Relaxed crystal structures

Na6MnS4 (P63mc), relaxed in r2SCAN:
{"group": "P6_3mc", "cell": {"a": 8.956, "c": 6.92}, "sites": [["Na", "6c", 0.1464, 0.8536, 0], ["Na", "6c", 0.468, 0.532, 0.3312], ["Mn", "2b", "1/3", "2/3", 0.7137], ["S", "2b", "1/3", "2/3", 0.0617], ["S", "6c", 0.1862, 0.8138, 0.605]]}

NaMn4As3 (P4/mmm), relaxed in r2SCAN:
{"group": "P4/mmm", "cell": {"a": 4.147, "c": 9.649}, "sites": [["Na", "1a", 0, 0, 0], ["Mn", "4i", 0, 0.5, 0.3369], ["As", "1b", 0, 0, 0.5], ["As", "2h", 0.5, 0.5, 0.19]]}

NaFeS2 (Cmce), relaxed in r2SCAN:
{"group": "Cmce", "cell": {"a": 7.006, "b": 13.468, "c": 7.679}, "sites": [["Na", "8f", 0, 0.8029, 0.4666], ["Fe", "8f", 0, 0.0687, 0.1307], ["S", "8f", 0, 0.9056, 0.1535], ["S", "8e", 0.25, 0.1494, 0.25]]}

NaFeS2 (Pbca), relaxed in r2SCAN:
{"group": "Pbca", "cell": {"a": 7.021, "b": 13.49, "c": 7.544}, "sites": [["Na", "8c", 0.1173, 0.1854, 0.0376], ["Fe", "8c", 0.0304, 0.0681, 0.631], ["S", "8c", 0.0364, 0.5956, 0.1525], ["S", "8c", 0.1933, 0.6416, 0.6987]]}

NaFeS2 (P21/c), relaxed in r2SCAN:
{"group": "P2_1/c", "cell": {"a": 6.489, "b": 8.681, "c": 6.671, "beta": 109.54}, "sites": [["Na", "4e", 0.358, 0.1004, 0.1728], ["Fe", "4e", 0.1081, 0.6329, 0.0931], ["S", "4e", 0.2523, 0.4075, 0.0453], ["S", "4e", 0.2251, 0.8286, 0.9429]]}

NaFeS2 (I-42d), relaxed in r2SCAN:
{"group": "I-42d", "cell": {"a": 5.771, "c": 33.986}, "sites": [["Fe", "4a", 0, 0, 0], ["Fe", "8c", 0, 0, 0.0839], ["Na", "4b", 0, 0, 0.5], ["Na", "8c", 0, 0, 0.5897], ["S", "8d", 0.1755, 0.25, 0.125], ["S", "16e", 0.2411, 0.8217, 0.0425]]}
